Relaxed structures from a DFT study of cyclo[C(CH2CH3)CH2CH2CH2CH2] adsorbed on Co(0001)

They can include metastable forms and reference structures, such as a clean host or a free molecule. Learned potentials proposed many of the starting structures, and made any amorphous part.

A slab (C7Co64H13, net moment 103.4 μB), relaxed in rev-vdW-DF2 with the first 32 atoms held:
84
Lattice="9.913 0 0 -4.9565 8.5849 0 0 0 25" pbc="T T F"
Co 0 1.431 6
Co 2.478 1.431 6
Co 4.957 1.431 6
Co 7.435 1.431 6
Co -1.239 3.577 6
Co 1.239 3.577 6
Co 3.717 3.577 6
Co 6.196 3.577 6
Co -2.478 5.723 6
Co 0 5.723 6
Co 2.478 5.723 6
Co 4.957 5.723 6
Co -3.717 7.87 6
Co -1.239 7.87 6
Co 1.239 7.87 6
Co 3.717 7.87 6
Co 1.239 0.715 8.001
Co 3.717 0.715 8.001
Co 6.196 0.715 8.001
Co 8.674 0.715 8.001
Co 0 2.862 8.001
Co 2.478 2.862 8.001
Co 4.957 2.862 8.001
Co 7.435 2.862 8.001
Co -1.239 5.008 8.001
Co 1.239 5.008 8.001
Co 3.717 5.008 8.001
Co 6.196 5.008 8.001
Co -2.478 7.154 8.001
Co 0 7.154 8.001
Co 2.478 7.154 8.001
Co 4.957 7.154 8.001
Co 0.006 1.427 10.037
Co 2.492 1.425 10.035
Co 4.963 1.422 10.042
Co 7.445 1.426 10.038
Co -1.23 3.578 10.045
Co 1.248 3.571 10.035
Co 3.728 3.573 10.033
Co 6.205 3.567 10.032
Co 0.007 5.714 10.033
Co 2.486 5.719 10.035
Co 4.965 5.723 10.036
Co 1.253 7.867 10.032
Co 3.731 7.864 10.046
Co -2.468 5.736 10.053
Co -3.694 7.855 10.056
Co -1.247 7.856 10.053
Co 0.028 7.153 11.947
Co 1.235 0.731 11.957
Co 3.731 0.708 11.985
Co 6.214 0.714 11.978
Co 8.677 0.718 11.982
Co 7.44 2.848 11.976
Co 0.006 2.861 11.98
Co 2.483 2.869 11.968
Co 4.96 2.856 11.975
Co -1.235 5.012 11.99
Co 1.253 5.002 11.973
Co 3.714 4.999 11.968
Co 6.191 4.979 11.953
Co 2.484 7.15 11.98
Co 4.963 7.153 11.99
Co -2.487 7.152 12.12
H -1.338 5.293 13.92
H 5.139 6.981 14.04
H 3.808 0.321 14.082
C -2.517 7.193 14.172
H 2.097 0.74 14.354
H 5.959 4.696 14.398
C 2.882 0.009 14.63
C -1.591 6.065 14.699
C -3.919 6.843 14.746
H -0.61 6.44 15.032
C 6.086 5.402 15.248
H -4.159 7.525 15.584
C -2.392 5.31 15.773
H -2.04 4.277 15.913
H 5.315 5.149 15.99
C 3.194 0.174 16.127
H 3.471 1.218 16.334
H -0.922 8.122 16.44
H -2.311 5.832 16.742
H -2.632 8.512 16.754

A slab (C7Co64H13, net moment 103.3 μB), relaxed in rev-vdW-DF2 with the first 32 atoms held:
84
Lattice="9.913 0 0 -4.9565 8.5849 0 0 0 25" pbc="T T F"
Co 0 1.431 6
Co 2.478 1.431 6
Co 4.957 1.431 6
Co 7.435 1.431 6
Co -1.239 3.577 6
Co 1.239 3.577 6
Co 3.717 3.577 6
Co 6.196 3.577 6
Co -2.478 5.723 6
Co 0 5.723 6
Co 2.478 5.723 6
Co 4.957 5.723 6
Co -3.717 7.87 6
Co -1.239 7.87 6
Co 1.239 7.87 6
Co 3.717 7.87 6
Co 1.239 0.715 8.001
Co 3.717 0.715 8.001
Co 6.196 0.715 8.001
Co 8.674 0.715 8.001
Co 0 2.862 8.001
Co 2.478 2.862 8.001
Co 4.957 2.862 8.001
Co 7.435 2.862 8.001
Co -1.239 5.008 8.001
Co 1.239 5.008 8.001
Co 3.717 5.008 8.001
Co 6.196 5.008 8.001
Co -2.478 7.154 8.001
Co 0 7.154 8.001
Co 2.478 7.154 8.001
Co 4.957 7.154 8.001
Co 4.956 1.427 10.038
Co 7.445 1.432 10.029
Co -1.235 3.571 10.029
Co 1.247 3.572 10.037
Co 3.716 3.57 10.04
Co 6.199 3.574 10.035
Co -2.475 5.718 10.025
Co 0.006 5.719 10.029
Co 2.487 5.721 10.03
Co 4.966 5.721 10.036
Co -1.229 7.87 10.03
Co 1.249 7.866 10.027
Co 3.722 7.865 10.022
Co 0.033 1.418 10.067
Co 2.467 1.415 10.094
Co -3.708 7.895 10.063
Co 8.662 0.712 11.95
Co -2.468 7.12 11.948
Co 3.741 0.692 11.999
Co 6.218 0.712 11.96
Co -0.025 2.885 11.963
Co 2.478 2.874 11.999
Co 4.971 2.871 11.964
Co 7.43 2.861 11.971
Co -1.237 5.014 11.968
Co 1.247 5.018 11.957
Co 3.724 5.015 11.972
Co 6.2 5.005 11.979
Co 0.019 7.14 11.958
Co 4.962 7.14 11.957
Co 2.485 7.15 11.972
Co 1.279 0.764 12.326
H 0.245 0.041 13.421
H 3.918 0.111 13.851
H -0.337 2.949 14.105
C 2.066 1.298 14.191
H 2.048 3.536 14.278
C 0.917 0.381 14.444
C 3.471 0.847 14.582
H 4.135 1.726 14.58
C 1.697 2.647 14.84
H -3.782 7.961 14.801
C 0.184 2.614 15.033
H 8.752 0.855 15.057
C -0.121 1.136 15.29
H 2.204 2.693 15.825
H -0.173 3.282 15.83
C 3.561 0.138 15.941
H -1.904 7.748 15.923
H -0.342 8.545 16.203
H 0.066 0.887 16.35
H 3.11 0.75 16.738

A slab (C7Co64H13, net moment 103.4 μB), relaxed in rev-vdW-DF2 with the first 32 atoms held:
84
Lattice="9.913 0 0 -4.9565 8.5849 0 0 0 25" pbc="T T F"
Co 0 1.431 6
Co 2.478 1.431 6
Co 4.957 1.431 6
Co 7.435 1.431 6
Co -1.239 3.577 6
Co 1.239 3.577 6
Co 3.717 3.577 6
Co 6.196 3.577 6
Co -2.478 5.723 6
Co 0 5.723 6
Co 2.478 5.723 6
Co 4.957 5.723 6
Co -3.717 7.87 6
Co -1.239 7.87 6
Co 1.239 7.87 6
Co 3.717 7.87 6
Co 1.239 0.715 8.001
Co 3.717 0.715 8.001
Co 6.196 0.715 8.001
Co 8.674 0.715 8.001
Co 0 2.862 8.001
Co 2.478 2.862 8.001
Co 4.957 2.862 8.001
Co 7.435 2.862 8.001
Co -1.239 5.008 8.001
Co 1.239 5.008 8.001
Co 3.717 5.008 8.001
Co 6.196 5.008 8.001
Co -2.478 7.154 8.001
Co 0 7.154 8.001
Co 2.478 7.154 8.001
Co 4.957 7.154 8.001
Co 0.012 1.429 10.03
Co 2.488 1.426 10.036
Co 4.97 1.422 10.046
Co 7.438 1.426 10.036
Co -1.231 3.571 10.035
Co 1.249 3.578 10.042
Co 3.727 3.568 10.033
Co 6.203 3.574 10.038
Co -2.47 5.718 10.037
Co 0.01 5.714 10.034
Co 4.967 5.722 10.038
Co -3.713 7.862 10.043
Co -1.234 7.868 10.033
Co 2.485 5.737 10.055
Co 1.265 7.857 10.052
Co 3.712 7.857 10.054
Co -0.015 7.148 11.948
Co 1.254 0.718 11.97
Co 3.715 0.712 11.977
Co 6.202 0.703 11.992
Co 8.692 0.735 11.952
Co 2.487 2.848 11.972
Co 0.006 2.861 11.975
Co 4.964 2.857 11.979
Co 7.439 2.869 11.973
Co -1.245 5 11.975
Co 1.238 5.008 11.986
Co 3.732 4.987 11.955
Co 6.207 5 11.978
Co -2.472 7.149 11.98
Co 4.961 7.152 11.989
Co 2.497 7.148 12.123
H 6.396 0.489 13.913
H 1.104 5.452 14.076
H 4.788 7.257 14.052
C 2.526 7.122 14.175
H 9.004 0.984 14.42
H 2.797 4.982 14.375
C 2.031 5.738 14.635
C 1.638 8.284 14.692
C 3.936 7.423 14.756
H 0.636 7.951 15.005
C 8.846 0.279 15.264
H 4.15 6.729 15.592
C 7.411 0.417 15.78
H 7.094 1.461 15.924
H 9.619 0.501 16.015
C 1.693 5.595 16.129
H 1.383 4.561 16.341
H 0.868 6.258 16.426
H 2.345 8.477 16.744
H 2.561 5.821 16.766

A slab (C7Co64H13, net moment 103.7 μB), relaxed in rev-vdW-DF2 with the first 32 atoms held:
84
Lattice="9.913 0 0 -4.9565 8.5849 0 0 0 25" pbc="T T F"
Co 0 1.431 6
Co 2.478 1.431 6
Co 4.957 1.431 6
Co 7.435 1.431 6
Co -1.239 3.577 6
Co 1.239 3.577 6
Co 3.717 3.577 6
Co 6.196 3.577 6
Co -2.478 5.723 6
Co 0 5.723 6
Co 2.478 5.723 6
Co 4.957 5.723 6
Co -3.717 7.87 6
Co -1.239 7.87 6
Co 1.239 7.87 6
Co 3.717 7.87 6
Co 1.239 0.715 8.001
Co 3.717 0.715 8.001
Co 6.196 0.715 8.001
Co 8.674 0.715 8.001
Co 0 2.862 8.001
Co 2.478 2.862 8.001
Co 4.957 2.862 8.001
Co 7.435 2.862 8.001
Co -1.239 5.008 8.001
Co 1.239 5.008 8.001
Co 3.717 5.008 8.001
Co 6.196 5.008 8.001
Co -2.478 7.154 8.001
Co 0 7.154 8.001
Co 2.478 7.154 8.001
Co 4.957 7.154 8.001
Co 0.014 1.422 10.043
Co 2.484 1.423 10.039
Co 4.966 1.424 10.027
Co 7.445 1.427 10.036
Co -1.232 3.572 10.036
Co 1.247 3.573 10.03
Co 3.728 3.571 10.029
Co 6.207 3.572 10.026
Co 0.012 5.717 10.023
Co 2.484 5.717 10.027
Co 4.964 5.724 10.031
Co 1.246 7.869 10.029
Co 3.734 7.865 10.04
Co -2.47 5.746 10.065
Co -3.693 7.853 10.097
Co -1.256 7.854 10.069
Co 6.197 4.974 11.948
Co 1.249 0.725 12.005
Co 3.754 0.736 11.962
Co 6.212 0.713 11.97
Co 8.668 0.723 11.967
Co 0.004 2.866 11.972
Co 2.482 2.871 11.957
Co 4.966 2.866 11.968
Co 7.442 2.857 11.979
Co -1.231 4.992 11.958
Co 1.246 5.002 11.974
Co 3.711 4.992 11.957
Co 0.026 7.148 11.951
Co 2.467 7.149 11.959
Co 4.942 7.13 12.003
Co -2.506 7.199 12.311
H -1.486 6.492 13.461
H 4.752 6.544 13.857
H 4.047 0.807 14.104
H 1.66 1.402 14.243
C -3.313 7.746 14.175
C -2.16 6.831 14.453
C 5.198 7.291 14.577
H 4.528 8.166 14.566
C 2.004 0.517 14.817
H -2.428 5.833 14.824
C 3.514 0.487 15.031
H -0.098 7.315 15.108
C -1.142 7.598 15.315
H 1.484 0.575 15.795
H 3.86 1.169 15.821
H 5.623 5.626 15.942
C 5.112 6.6 15.947
H 4.06 6.423 16.213
H -1.353 7.365 16.373
H 5.563 7.223 16.735

A slab (C7Co64H13, net moment 103.4 μB), relaxed in rev-vdW-DF2 with the first 32 atoms held:
84
Lattice="9.913 0 0 -4.9565 8.5849 0 0 0 25" pbc="T T F"
Co 0 1.431 6
Co 2.478 1.431 6
Co 4.957 1.431 6
Co 7.435 1.431 6
Co -1.239 3.577 6
Co 1.239 3.577 6
Co 3.717 3.577 6
Co 6.196 3.577 6
Co -2.478 5.723 6
Co 0 5.723 6
Co 2.478 5.723 6
Co 4.957 5.723 6
Co -3.717 7.87 6
Co -1.239 7.87 6
Co 1.239 7.87 6
Co 3.717 7.87 6
Co 1.239 0.715 8.001
Co 3.717 0.715 8.001
Co 6.196 0.715 8.001
Co 8.674 0.715 8.001
Co 0 2.862 8.001
Co 2.478 2.862 8.001
Co 4.957 2.862 8.001
Co 7.435 2.862 8.001
Co -1.239 5.008 8.001
Co 1.239 5.008 8.001
Co 3.717 5.008 8.001
Co 6.196 5.008 8.001
Co -2.478 7.154 8.001
Co 0 7.154 8.001
Co 2.478 7.154 8.001
Co 4.957 7.154 8.001
Co 0.007 1.426 10.031
Co 2.488 1.427 10.032
Co 4.963 1.425 10.038
Co 7.44 1.425 10.034
Co -1.231 3.571 10.031
Co 1.247 3.572 10.036
Co 3.726 3.573 10.037
Co 6.202 3.575 10.039
Co 0.01 5.72 10.032
Co 2.487 5.717 10.034
Co 4.968 5.721 10.046
Co 1.245 7.866 10.036
Co 3.729 7.862 10.038
Co -2.472 5.738 10.059
Co -3.692 7.852 10.061
Co -1.245 7.855 10.053
Co 1.246 0.732 11.957
Co 3.717 0.713 11.97
Co 6.2 0.714 11.974
Co 8.668 0.724 11.965
Co 7.444 2.846 11.969
Co 0.006 2.86 11.977
Co 2.484 2.863 11.978
Co 4.956 2.851 11.98
Co -1.22 4.998 11.958
Co 1.252 4.997 11.973
Co 3.712 4.996 11.973
Co 6.206 4.986 11.982
Co 0.006 7.147 11.976
Co 2.478 7.15 11.968
Co 4.951 7.163 11.986
Co -2.49 7.145 12.15
H 4.885 7.176 13.904
H 6.341 4.96 14.051
H 0.071 6.938 14.116
C -2.818 7.022 14.167
H 3.28 0.267 14.447
H 0.682 0.056 14.6
C -4.207 7.541 14.587
H -1.916 5.05 14.691
C -2.884 5.576 14.689
C -1.756 7.857 14.927
C -0.373 7.247 15.09
H 0.327 7.967 15.538
H -0.385 6.342 15.717
H -2.148 8.068 15.943
H 4.348 6.571 16.018
C 5.4 6.887 15.967
C 6.37 5.684 16.08
H 5.858 4.752 16.36
H -2.772 5.872 16.843
H -4.356 7.609 16.781
